Relaxed structures: Fm-3m ZrN(100) on I41/amd HfSiO4(101)

8 cells of ZrN(100) on 3 of HfSiO4(101), with [01-1] along [010]; the film is strained by +2.6% and +1.2% in the plane and −0.4% along its normal. The learned potential PET-MAD placed the film on the substrate, for up to three pairs of terminations. DFT then relaxed up to 6 Å on each side of the interface, with the rest of the substrate held and the rest of the film rigid, and the same atoms of each slab alone.

The interface (30 Hf, 48 N, 120 O, 30 Si and 48 Zr atoms), relaxed in r2SCAN+rVV10:
276
Lattice="-3.8999 5.2712 0 -8.737 -10.5424 0 0 0 48" pbc="T T F"
O -8.768 -8.944 6.832
O -11.118 -5.77 6.831
O -5.606 -5.77 6.831
O -7.156 -3.673 6.832
O -3.993 -0.499 6.831
O -5.543 1.599 6.832
Hf -9.748 -7.213 7.002
Hf -8.136 -1.941 7.002
Hf -2.623 -1.942 7.002
O -9.76 -3.145 7.291
O -4.248 -3.145 7.291
O -2.636 2.126 7.291
O -8.188 -6.057 7.649
Si -12.359 -5.066 7.572
Si -6.846 -5.066 7.572
O -6.575 -0.786 7.649
O -1.063 -0.786 7.649
Si -5.234 0.205 7.572
Si -9.682 -3.084 8.869
Si -4.17 -3.084 8.869
Si -2.558 2.187 8.869
O -9.96 -7.368 9.015
O -8.348 -2.097 9.015
O -2.836 -2.097 9.015
O -12.233 -4.971 9.251
O -6.721 -4.971 9.251
O -5.108 0.3 9.251
O -7.049 -7.775 9.679
O -9.5 -4.466 9.679
O -3.987 -4.466 9.679
O -5.436 -2.503 9.679
O -2.375 0.805 9.679
O -3.824 2.768 9.679
Hf -8.432 -6.237 9.966
Hf -6.819 -0.965 9.966
Hf -1.307 -0.966 9.966
Hf -11.247 -4.242 11.04
Hf -5.735 -4.241 11.04
Hf -4.123 1.03 11.04
O -8.776 -8.005 11.389
O -10.223 -6.051 11.389
O -7.164 -2.734 11.389
O -8.611 -0.78 11.389
O -3.099 -0.78 11.389
O -5.551 2.537 11.389
O -7.47 -5.527 11.653
O -5.858 -0.256 11.653
O -0.346 -0.256 11.653
O -9.779 -3.157 12.143
O -4.267 -3.157 12.143
O -2.654 2.115 12.143
Si -10.087 -7.463 12.163
Si -8.475 -2.192 12.163
Si -2.963 -2.192 12.163
Si -7.331 -5.424 13.266
O -11.539 -4.459 13.285
O -6.027 -4.459 13.285
Si -5.719 -0.153 13.266
Si -0.206 -0.153 13.266
O -4.415 0.812 13.285
O -9.948 -7.36 13.776
O -8.336 -2.089 13.776
O -2.823 -2.089 13.776
O -7.192 -6.83 14.062
O -8.635 -4.879 14.062
O -5.58 -1.559 14.062
O -7.023 0.392 14.062
O -1.51 0.392 14.062
O -3.967 3.712 14.062
Hf -10.087 -3.385 14.368
Hf -4.575 -3.385 14.368
Hf -2.963 1.886 14.368
Hf -8.944 -6.617 15.471
Hf -7.331 -1.346 15.471
Hf -1.819 -1.346 15.471
O -7.939 -8.443 15.777
O -10.396 -5.122 15.777
O -4.883 -5.122 15.777
O -6.327 -3.171 15.777
O -3.271 0.149 15.777
O -4.714 2.1 15.777
O -9.083 -2.642 16.064
O -3.571 -2.642 16.064
O -1.958 2.63 16.064
O -7.491 -5.542 16.555
Si -11.7 -4.578 16.574
Si -6.187 -4.578 16.574
O -5.879 -0.271 16.555
O -0.367 -0.271 16.555
Si -4.575 0.693 16.574
Si -10.556 -7.81 17.677
O -9.252 -6.845 17.697
Si -8.944 -2.539 17.677
Si -3.431 -2.539 17.677
O -7.639 -1.574 17.697
O -2.127 -1.574 17.697
O -11.56 -4.475 18.187
O -6.048 -4.475 18.187
O -4.436 0.797 18.187
O -6.348 -7.265 18.474
O -8.804 -3.945 18.474
O -3.292 -3.945 18.474
O -4.735 -1.994 18.474
O -1.68 1.326 18.474
O -3.123 3.277 18.474
Hf -7.8 -5.771 18.78
Hf -6.187 -0.499 18.78
Hf -0.675 -0.5 18.78
Hf -10.556 -3.731 19.883
Hf -5.044 -3.731 19.883
Hf -3.431 1.54 19.883
O -8.108 -7.508 20.189
O -9.551 -5.557 20.189
O -6.496 -2.237 20.189
O -7.939 -0.286 20.189
O -2.427 -0.286 20.189
O -4.883 3.034 20.189
O -12.307 -5.027 20.475
O -6.795 -5.027 20.475
O -5.183 0.244 20.475
Si -9.412 -6.964 20.985
O -9.104 -2.657 20.966
O -3.591 -2.657 20.966
Si -7.8 -1.692 20.985
Si -2.288 -1.692 20.985
O -1.979 2.614 20.966
Si -12.168 -4.925 22.088
Si -6.656 -4.925 22.088
O -10.864 -3.96 22.108
O -5.352 -3.96 22.108
Si -5.044 0.347 22.088
O -3.74 1.311 22.108
O -9.286 -6.87 22.609
O -7.686 -1.608 22.605
O -2.159 -1.597 22.617
O -6.534 -6.345 22.855
O -7.978 -4.393 22.855
O -4.915 -1.075 22.853
O -6.365 0.886 22.853
O -0.835 0.897 22.872
O -3.286 4.21 22.872
Hf -9.406 -2.881 23.194
Hf -3.895 -2.882 23.224
Hf -2.288 2.385 23.213
Hf -8.298 -6.14 24.259
Hf -6.682 -0.866 24.259
Hf -1.154 -0.854 24.31
O -7.254 -7.912 24.592
O -9.687 -4.623 24.591
O -4.221 -4.635 24.563
O -5.667 -2.68 24.564
O -2.583 0.655 24.56
O -4.029 2.609 24.56
O -10.013 -7.41 25.044
O -8.469 -2.187 24.991
O -2.916 -2.157 25.046
O -5.197 0.233 25.202
O -6.829 -5.053 25.255
O -12.274 -5.003 25.265
Si -5.502 -4.07 25.384
Si -10.967 -4.036 25.375
Si -3.884 1.204 25.357
O -6.929 -1.048 26.451
Si -8.244 -2.021 26.607
O -1.387 -1.025 26.571
Si -9.964 -7.374 26.701
Si -2.704 -2 26.683
O -8.634 -6.389 26.839
O -3.811 1.258 26.929
O -5.38 -3.979 26.968
O -10.821 -3.93 26.973
Hf -5.457 0.042 27.323
O -9.76 -8.8 27.446
O -11.269 -6.761 27.445
Hf -7.043 -5.211 27.392
Hf -12.446 -5.131 27.393
O -5.485 -6.535 27.471
O -7.853 -3.334 27.47
O -3.952 -1.337 27.506
O -6.335 1.884 27.506
N -6.359 -0.628 29.387
N -7.181 -5.313 29.542
N -11.857 -4.694 29.542
Zr -4.809 -5.647 29.695
Zr -6.804 -2.945 29.696
N -1.812 -1.34 29.714
N -3.795 1.271 29.729
Zr -7.544 -7.674 29.785
N -9.82 -7.263 29.823
Zr -9.545 -4.968 29.784
N -4.509 -3.336 29.795
N -9.172 -2.708 29.842
Zr -4.063 -1.078 29.786
Zr -1.551 1.014 29.781
Zr -6.121 1.701 29.787
Zr -3.382 3.491 29.782
N -7.535 -7.611 31.929
N -4.864 -5.631 31.91
Zr -7.165 -5.302 31.919
N -9.48 -4.98 31.929
Zr -11.804 -4.657 31.95
N -6.809 -3.002 31.909
Zr -6.454 -0.694 31.904
Zr -9.849 -7.29 32.019
Zr -4.516 -3.34 32.007
Zr -9.106 -2.657 32.007
Zr -1.813 -1.338 31.988
N -4.135 -1.036 31.987
N -1.478 0.951 31.963
Zr -3.801 1.264 31.998
N -6.099 1.623 31.989
N -3.423 3.576 31.965
Zr -7.536 -7.614 34.24
N -9.847 -7.285 34.24
Zr -4.864 -5.638 34.24
N -7.175 -5.308 34.24
Zr -9.486 -4.979 34.24
N -11.796 -4.649 34.24
N -4.503 -3.332 34.24
Zr -6.814 -3.002 34.24
N -9.125 -2.673 34.24
N -1.831 -1.355 34.24
Zr -4.142 -1.026 34.24
N -6.453 -0.696 34.24
Zr -1.47 0.951 34.24
N -3.781 1.281 34.24
Zr -6.092 1.61 34.24
Zr -3.42 3.587 34.24
N -7.536 -7.614 36.521
Zr -9.847 -7.285 36.521
N -4.864 -5.638 36.521
Zr -7.175 -5.308 36.521
N -9.486 -4.979 36.521
Zr -11.796 -4.649 36.521
Zr -4.503 -3.332 36.521
N -6.814 -3.002 36.521
Zr -9.125 -2.673 36.521
Zr -1.831 -1.355 36.521
N -4.142 -1.026 36.521
Zr -6.453 -0.696 36.521
N -1.47 0.951 36.521
Zr -3.781 1.281 36.521
N -6.092 1.61 36.521
N -3.42 3.587 36.521
Zr -7.536 -7.615 38.784
N -9.846 -7.287 38.819
Zr -4.864 -5.638 38.784
N -7.175 -5.31 38.819
Zr -9.486 -4.98 38.784
N -11.796 -4.651 38.819
N -4.503 -3.333 38.819
Zr -6.814 -3.003 38.784
N -9.125 -2.674 38.819
N -1.831 -1.356 38.819
Zr -4.143 -1.026 38.784
N -6.453 -0.697 38.819
Zr -1.471 0.95 38.784
N -3.781 1.279 38.819
Zr -6.092 1.609 38.784
Zr -3.421 3.586 38.784
Zr -9.846 -7.286 40.955
Zr -7.175 -5.309 40.955
Zr -11.796 -4.65 40.955
Zr -4.503 -3.332 40.955
Zr -9.125 -2.673 40.955
Zr -1.831 -1.356 40.955
Zr -6.453 -0.697 40.955
Zr -3.781 1.28 40.955
N -7.535 -7.615 41.136
N -4.863 -5.638 41.136
N -9.485 -4.979 41.136
N -6.813 -3.003 41.136
N -4.141 -1.026 41.136
N -1.47 0.951 41.136
N -6.091 1.61 41.136
N -3.419 3.586 41.136

The strained slab of Fm-3m ZrN(100) alone (48 N and 48 Zr atoms), relaxed in r2SCAN+rVV10:
96
Lattice="-3.8999 5.2712 0 -8.737 -10.5424 0 0 0 25.6" pbc="T T F"
N -9.835 -7.277 7.073
N -7.163 -5.3 7.073
N -11.784 -4.642 7.073
N -4.491 -3.324 7.073
N -9.112 -2.665 7.073
N -1.819 -1.347 7.073
N -6.441 -0.688 7.073
N -3.769 1.288 7.073
Zr -7.524 -7.606 7.236
Zr -4.851 -5.63 7.236
Zr -9.473 -4.97 7.237
Zr -6.802 -2.995 7.237
Zr -4.131 -1.018 7.236
Zr -1.458 0.959 7.236
Zr -6.079 1.619 7.236
Zr -3.407 3.595 7.236
N -7.524 -7.606 9.372
Zr -9.834 -7.277 9.408
N -4.851 -5.63 9.372
Zr -7.162 -5.3 9.408
N -9.473 -4.971 9.372
Zr -11.784 -4.641 9.408
Zr -4.49 -3.323 9.408
N -6.801 -2.994 9.372
Zr -9.113 -2.664 9.408
Zr -1.819 -1.347 9.408
N -4.13 -1.017 9.372
Zr -6.441 -0.688 9.408
N -1.458 0.959 9.372
Zr -3.769 1.289 9.408
N -6.08 1.618 9.372
N -3.408 3.595 9.372
Zr -7.523 -7.606 11.66
N -9.834 -7.277 11.66
Zr -4.851 -5.63 11.66
N -7.162 -5.3 11.66
Zr -9.473 -4.971 11.66
N -11.784 -4.641 11.66
N -4.491 -3.323 11.66
Zr -6.801 -2.994 11.66
N -9.112 -2.664 11.66
N -1.819 -1.347 11.66
Zr -4.13 -1.017 11.66
N -6.441 -0.688 11.66
Zr -1.458 0.959 11.66
N -3.769 1.289 11.66
Zr -6.08 1.618 11.66
Zr -3.408 3.595 11.66
N -7.523 -7.606 13.94
Zr -9.834 -7.277 13.94
N -4.851 -5.63 13.94
Zr -7.162 -5.3 13.94
N -9.473 -4.971 13.94
Zr -11.784 -4.641 13.94
Zr -4.491 -3.323 13.94
N -6.801 -2.994 13.94
Zr -9.112 -2.664 13.94
Zr -1.819 -1.347 13.94
N -4.13 -1.017 13.94
Zr -6.441 -0.688 13.94
N -1.458 0.959 13.94
Zr -3.769 1.289 13.94
N -6.08 1.618 13.94
N -3.408 3.595 13.94
Zr -7.524 -7.607 16.204
N -9.834 -7.278 16.239
Zr -4.852 -5.63 16.204
N -7.162 -5.301 16.239
Zr -9.474 -4.971 16.204
N -11.784 -4.643 16.239
N -4.49 -3.325 16.239
Zr -6.802 -2.995 16.204
N -9.112 -2.666 16.239
N -1.819 -1.348 16.239
Zr -4.13 -1.018 16.204
N -6.44 -0.689 16.239
Zr -1.458 0.959 16.204
N -3.769 1.288 16.239
Zr -6.08 1.618 16.204
Zr -3.408 3.594 16.204
Zr -9.834 -7.277 18.375
Zr -7.162 -5.301 18.375
Zr -11.784 -4.642 18.375
Zr -4.491 -3.324 18.375
Zr -9.112 -2.665 18.375
Zr -1.819 -1.347 18.375
Zr -6.441 -0.688 18.375
Zr -3.769 1.288 18.375
N -7.522 -7.607 18.556
N -4.851 -5.63 18.556
N -9.472 -4.971 18.556
N -6.801 -2.994 18.556
N -4.129 -1.018 18.556
N -1.457 0.959 18.556
N -6.079 1.618 18.556
N -3.407 3.595 18.556
